Relaxed surfaces of MgTi2O5 (Cmcm)

Miller indices refer to the conventional cell with roughly a = 3.7 Å, b = 9.7 Å, c = 10.0 Å. A slab's termination, or an adsorbate's site, needn't be the most stable one. Unless it was free, the lattice is the bulk crystal's, which may come from another functional.

A (023) slab (8 Mg, 40 O and 16 Ti atoms), relaxed in r2SCAN+rVV10:
64
Lattice="3.7239 0 0 1.8619 17.6511 0 0 0 25.311" pbc="T T F"
O 3.724 2.607 7.313
O 1.862 8.355 7.749
O 3.724 5.571 7.847
O 1.862 0.41 8.016
Mg 1.862 6.379 8.082
O 1.862 12.055 8.209
Ti 3.724 1.041 8.304
Ti 3.724 3.894 8.595
Ti 1.862 9.838 8.566
O 3.724 10.352 8.683
Ti 3.724 12.451 8.737
O 3.724 14.222 9.048
Mg 3.724 16.27 9.012
O 1.862 4.138 9.131
O 1.862 16.794 9.453
O 3.724 2.064 9.72
O 1.862 6.624 10.079
O 1.862 9.527 10.444
O 3.724 12.198 10.558
O 3.724 4.489 10.838
Mg 3.724 10.202 10.935
Ti 1.862 4.895 10.999
Ti 3.724 13.951 11.242
O 3.724 16.007 11.151
Ti 1.862 16.537 11.345
O 1.862 14.324 11.375
Ti 1.862 7.731 11.504
Mg 3.724 2.508 11.63
O 3.724 8.202 11.781
O 3.724 0.557 11.983
O 1.862 3.165 12.212
O 1.862 6.082 12.451
O 3.724 10.631 12.86
O 3.724 13.548 13.1
O 1.862 16.156 13.328
O 1.862 8.512 13.53
Mg 1.862 14.205 13.681
Ti 3.724 8.983 13.807
O 3.724 2.39 13.936
Ti 3.724 0.176 13.966
Ti 1.862 2.763 14.069
O 1.862 0.706 14.16
Ti 3.724 11.818 14.313
Mg 1.862 6.511 14.376
O 1.862 12.224 14.473
O 1.862 4.516 14.753
O 3.724 7.187 14.867
O 3.724 10.09 15.232
O 1.862 14.649 15.591
O 1.862 17.571 15.858
O 3.724 12.575 16.18
Mg 1.862 0.443 16.299
O 1.862 2.492 16.263
Ti 1.862 4.262 16.575
O 1.862 6.361 16.628
Ti 3.724 6.875 16.745
Ti 1.862 12.819 16.716
Ti 1.862 15.673 17.007
O 3.724 4.659 17.102
Mg 3.724 10.335 17.229
O 3.724 16.303 17.295
O 1.862 11.143 17.464
O 3.724 8.359 17.562
O 1.862 14.107 17.999

A (110) slab (6 Mg, 30 O and 12 Ti atoms), relaxed in r2SCAN+rVV10:
48
Lattice="5.197 0 0 0 9.9842 0 0 0 23.836" pbc="T T F"
O 1.218 5.523 7.391
O 1.218 9.454 7.391
O 2.065 2.496 7.62
Mg 2.147 7.488 7.789
O 3.557 6.102 8.027
O 3.557 8.874 8.027
Ti 2.581 0.71 8.094
Ti 2.581 4.282 8.094
O 4.324 1.115 8.611
O 4.324 3.877 8.611
Ti 5.139 5.632 8.74
Ti 5.139 9.344 8.74
O 0.662 7.488 9.146
Mg 0.42 2.496 9.172
O 1.601 0.733 9.6
O 1.601 4.259 9.6
O 4.903 5.57 10.772
O 4.903 9.407 10.772
O 0.527 2.496 11.23
Mg 0.772 7.488 11.151
Ti 1.289 0.676 11.573
Ti 1.289 4.316 11.573
O 2.135 6.114 11.644
O 2.135 8.862 11.644
O 2.922 1.122 12.192
O 2.922 3.87 12.192
Ti 3.768 5.668 12.263
Ti 3.768 9.308 12.263
O 4.531 7.488 12.606
Mg 4.285 2.496 12.685
O 0.154 0.578 13.064
O 0.154 4.414 13.064
O 3.457 5.725 14.236
O 3.457 9.251 14.236
O 4.395 2.496 14.69
Mg 4.637 7.488 14.664
Ti 5.116 0.64 15.096
Ti 5.116 4.352 15.096
O 0.733 6.107 15.225
O 0.733 8.869 15.225
Ti 2.477 5.702 15.741
Ti 2.477 9.274 15.741
O 1.501 1.11 15.809
O 1.501 3.882 15.809
Mg 2.91 2.496 16.047
O 2.993 7.488 16.216
O 3.84 0.531 16.445
O 3.84 4.461 16.445

A (100) slab (12 Mg, 60 O and 24 Ti atoms), relaxed in r2SCAN+rVV10:
96
Lattice="9.704 0 0 0 9.9842 0 0 0 24.0096" pbc="T T F"
O 0.43 1.102 7.189
O 0.43 3.89 7.189
O 9.274 6.094 7.189
O 9.274 8.882 7.189
O 2.878 0.575 7.341
O 7.695 2.496 7.273
O 2.878 4.417 7.341
O 6.826 5.567 7.341
O 2.009 7.488 7.273
O 6.826 9.41 7.341
Mg 1.822 2.496 7.4
Mg 7.882 7.488 7.4
Ti 8.357 0.683 7.473
Ti 8.357 4.309 7.473
Ti 1.347 5.675 7.473
Ti 1.347 9.301 7.473
Ti 3.554 0.657 9.071
O 5.316 1.128 9.104
O 5.316 3.864 9.104
Ti 3.554 4.335 9.071
Ti 6.15 5.649 9.071
O 4.388 6.12 9.104
O 4.388 8.856 9.104
Ti 6.15 9.328 9.071
O 7.988 0.687 9.249
O 2.736 2.496 9.194
Mg 6.752 2.496 9.218
O 7.988 4.305 9.249
O 1.716 5.68 9.249
Mg 2.952 7.488 9.218
O 6.968 7.488 9.194
O 1.716 9.297 9.249
O 3.035 0.588 11.019
Mg 1.907 2.496 11.033
O 3.035 4.404 11.019
O 6.669 5.58 11.019
Mg 7.797 7.488 11.033
O 6.669 9.396 11.019
O 0.458 1.13 11.141
O 7.588 2.496 11.118
O 0.458 3.862 11.141
O 9.246 6.122 11.141
O 2.116 7.488 11.118
O 9.246 8.854 11.141
Ti 8.419 0.675 11.182
Ti 8.419 4.318 11.182
Ti 1.285 5.667 11.182
Ti 1.285 9.31 11.182
Ti 3.567 0.675 12.828
Ti 3.567 4.318 12.828
Ti 6.137 5.667 12.828
Ti 6.137 9.31 12.828
O 5.31 1.13 12.868
O 2.736 2.496 12.892
O 5.31 3.862 12.868
O 4.394 6.122 12.868
O 6.968 7.488 12.892
O 4.394 8.854 12.868
O 7.887 0.588 12.99
Mg 6.759 2.496 12.976
O 7.887 4.404 12.99
O 1.817 5.58 12.99
Mg 2.945 7.488 12.976
O 1.817 9.396 12.99
O 3.136 0.687 14.761
Mg 1.9 2.496 14.791
O 7.588 2.496 14.816
O 3.136 4.305 14.761
O 6.568 5.68 14.761
O 2.116 7.488 14.816
Mg 7.804 7.488 14.791
O 6.568 9.297 14.761
Ti 8.406 0.657 14.938
O 0.464 1.128 14.906
O 0.464 3.864 14.906
Ti 8.406 4.335 14.938
Ti 1.298 5.649 14.938
O 9.24 6.12 14.906
O 9.24 8.856 14.906
Ti 1.298 9.328 14.938
Ti 3.505 0.683 16.537
Ti 3.505 4.309 16.537
Ti 6.199 5.675 16.537
Ti 6.199 9.301 16.537
Mg 6.674 2.496 16.61
Mg 3.03 7.488 16.61
O 7.73 0.575 16.668
O 2.843 2.496 16.737
O 7.73 4.417 16.668
O 1.974 5.567 16.668
O 6.861 7.488 16.737
O 1.974 9.41 16.668
O 5.282 1.102 16.821
O 5.282 3.89 16.821
O 4.422 6.094 16.821
O 4.422 8.882 16.821

A (011) slab (6 Mg, 30 O and 12 Ti atoms), relaxed in r2SCAN+rVV10:
48
Lattice="3.7239 0 0 0 13.9231 0 0 0 25.114" pbc="T T F"
O 0 13.339 7.127
Ti 1.862 13.541 7.664
O 0 7.262 7.935
O 1.862 5.008 8.192
O 1.862 1.171 8.46
Ti 0 5.542 8.607
Mg 1.862 3.111 8.861
O 0 10.04 9.02
O 1.862 12.687 9.306
O 0 3.501 9.383
Ti 0 8.249 9.456
Mg 1.862 10.635 9.481
O 1.862 8.431 10
O 0 6.268 10.201
Ti 1.862 0.27 10.481
O 0 0.628 10.693
O 1.862 2.318 10.868
Ti 0 2.798 11.162
O 1.862 10.643 11.452
O 0 8.403 11.76
Ti 1.862 8.808 12.021
O 0 4.329 12.106
Mg 0 6.321 12.175
O 1.862 13.442 12.213
Mg 0 0.046 12.939
O 1.862 6.848 12.901
O 0 2.039 13.008
Ti 1.862 11.482 13.093
O 0 11.887 13.354
O 1.862 9.648 13.662
Ti 0 3.569 13.952
O 1.862 4.049 14.246
O 0 5.739 14.421
Ti 1.862 6.097 14.633
O 0 0.099 14.913
O 1.862 11.86 15.114
Mg 1.862 9.655 15.633
O 0 2.866 15.731
Ti 0 12.042 15.658
O 1.862 7.604 15.808
O 0 10.251 16.094
Mg 1.862 3.256 16.253
Ti 0 0.826 16.507
O 1.862 5.197 16.654
O 1.862 1.359 16.922
O 0 13.029 17.179
Ti 1.862 6.749 17.45
O 0 6.951 17.987
